Relaxed structures: R-3m TlSbTe2(11-20) on P42/mnm SnO2(100)

1 cell of TlSbTe2(11-20) on 4 of SnO2(100), with [1-10-1] along [01-2]; the film is strained by +4.4% and −2.3% in the plane and −1.7% along its normal. The learned potential PET-MAD placed the film on the substrate, for up to three pairs of terminations. DFT then relaxed up to 6 Å on each side of the interface, with the rest of the substrate held and the rest of the film rigid, and the same atoms of each slab alone.

The interface (64 O, 10 Sb, 32 Sn, 20 Te and 10 Tl atoms), relaxed in r2SCAN+rVV10:
136
Lattice="6.4097 4.7519 0 -6.4097 4.7519 0 0 0 53.76" pbc="T T F"
O -0.001 1.725 6.912
O -3.206 6.477 6.912
O -0.001 6.477 6.912
O 3.204 6.477 6.912
Sn -1.603 2.321 7.947
Sn 1.601 2.321 7.947
Sn -1.604 7.073 7.947
Sn 1.601 7.073 7.947
O -3.205 3.425 8.806
O 0 3.425 8.806
O 3.205 3.425 8.806
O 0 8.177 8.806
O -4.809 5.725 9.464
O -1.604 5.725 9.464
O 1.601 5.725 9.464
O 4.806 5.725 9.464
Sn -0.001 0.005 10.349
Sn -3.206 4.757 10.349
Sn -0.001 4.757 10.349
Sn 3.203 4.757 10.349
O -4.809 3.822 11.256
O -1.604 3.822 11.256
O 1.601 3.822 11.256
O 4.806 3.822 11.256
O 0 1.451 11.808
O -3.205 6.203 11.808
O 0 6.203 11.808
O 3.205 6.203 11.808
Sn -1.602 2.376 12.72
Sn 1.602 2.376 12.72
Sn -1.602 7.128 12.72
Sn 1.602 7.128 12.72
O -3.205 3.299 13.644
O 0 3.3 13.644
O 3.205 3.299 13.644
O 0 8.052 13.644
O -4.807 5.676 14.173
O -1.602 5.676 14.173
O 1.602 5.675 14.173
O 4.807 5.676 14.173
Sn 0 0 15.097
Sn -3.205 4.752 15.097
Sn 0 4.752 15.097
Sn 3.205 4.752 15.097
O -4.807 3.828 16.02
O -1.602 3.828 16.02
O 1.602 3.828 16.02
O 4.807 3.828 16.02
O 0 1.452 16.549
O -3.205 6.204 16.549
O 0 6.204 16.549
O 3.205 6.204 16.549
Sn -1.602 2.376 17.473
Sn 1.602 2.376 17.473
Sn -1.602 7.128 17.473
Sn 1.602 7.128 17.473
O -3.205 3.299 18.396
O 0 3.3 18.396
O 3.205 3.299 18.396
O 0 8.052 18.396
O -4.807 5.676 18.925
O -1.602 5.676 18.925
O 1.602 5.675 18.925
O 4.807 5.676 18.925
Sn 0 0 19.848
Sn -3.205 4.752 19.848
Sn 0 4.752 19.848
Sn 3.205 4.752 19.848
O -4.813 3.825 20.756
O -1.595 3.82 20.756
O 1.596 3.814 20.758
O 4.812 3.824 20.757
O -0.002 1.436 21.317
O -3.206 6.163 21.338
O 0.006 6.214 21.3
O 3.203 6.18 21.328
Sn -1.592 2.388 22.222
Sn 1.585 2.359 22.223
Sn -1.584 7.147 22.211
Sn 1.593 7.145 22.217
O 3.19 3.322 23.041
O 0.011 3.341 23.14
O -3.206 3.357 23.052
O 0.011 8.116 23.157
O -1.55 5.773 23.706
O 4.808 5.775 23.737
O -4.833 5.732 23.797
O 1.588 5.797 23.76
Sn 3.195 4.726 24.478
Sn -3.154 4.767 24.486
Sn -0.003 4.693 24.708
Sn -0.05 9.437 24.742
O 4.661 3.833 25.488
O -1.693 3.885 25.526
O 1.687 3.886 25.523
O -4.62 3.795 25.57
Tl -3.446 6.871 26.76
Sb 2.55 7.041 26.77
Te -0.179 1.55 27.12
Te -0.114 6.34 27.145
Te 3.168 4.191 29.023
Sb -0.305 8.951 29.04
Te -3.441 3.81 29.103
Tl -0.127 3.965 29.248
Tl -3.307 6.475 31.178
Te -0.173 1.294 31.337
Sb 2.963 6.336 31.357
Te 0.002 6.436 31.404
Te -3.388 3.7 33.482
Tl -0.074 3.889 33.479
Te 3.241 4.075 33.481
Sb -0.075 8.641 33.479
Te -0.184 1.324 35.668
Tl -3.279 6.265 35.664
Sb 3.13 6.265 35.665
Te 0.037 6.452 35.666
Te -3.388 3.7 37.853
Tl -0.074 3.889 37.85
Te 3.241 4.075 37.852
Sb -0.075 8.641 37.851
Te -0.184 1.324 40.039
Tl -3.279 6.265 40.036
Sb 3.13 6.265 40.037
Te 0.037 6.452 40.038
Te -3.388 3.7 42.225
Tl -0.074 3.889 42.222
Te 3.241 4.075 42.224
Sb -0.075 8.641 42.222
Te -0.157 1.383 44.502
Tl -3.277 6.231 44.475
Te 0.049 6.443 44.572
Sb 3.106 6.417 44.688
Sb -0.321 8.709 46.354
Te -3.314 3.726 46.642
Te 3.266 4.122 46.622
Tl -0.174 3.859 46.83

The strained slab of R-3m TlSbTe2(11-20) alone (10 Sb, 20 Te and 10 Tl atoms), relaxed in r2SCAN+rVV10:
40
Lattice="6.4097 4.7519 0 -6.4097 4.7519 0 0 0 33.6" pbc="T T F"
Tl -3.417 6.345 6.825
Te -0.167 1.427 6.914
Te 0.005 6.567 6.965
Sb 2.836 6.414 7.277
Sb -0.136 8.9 8.862
Tl -0.114 3.926 9.027
Te -3.389 3.839 9.1
Te 3.192 4.18 9.051
Tl -3.329 6.382 11.326
Te -0.158 1.404 11.367
Te 0.029 6.53 11.388
Sb 3.019 6.371 11.47
Te -3.394 3.793 13.479
Tl -0.079 3.983 13.476
Te 3.236 4.169 13.478
Sb -0.08 8.735 13.476
Te -0.189 1.417 15.665
Tl -3.284 6.359 15.661
Sb 3.125 6.359 15.662
Te 0.031 6.545 15.663
Tl -0.079 3.983 17.847
Te 3.236 4.169 17.849
Sb -0.08 8.735 17.848
Te -3.394 3.793 17.851
Te -0.189 1.417 20.036
Tl -3.284 6.359 20.033
Sb 3.125 6.359 20.034
Te 0.031 6.545 20.035
Te -3.394 3.793 22.222
Tl -0.079 3.983 22.219
Te 3.236 4.169 22.221
Sb -0.08 8.735 22.219
Te -0.162 1.477 24.498
Tl -3.283 6.325 24.472
Te 0.044 6.537 24.569
Sb 3.101 6.51 24.685
Sb -0.326 8.803 26.351
Te -3.319 3.82 26.639
Te 3.261 4.216 26.619
Tl -0.179 3.953 26.826
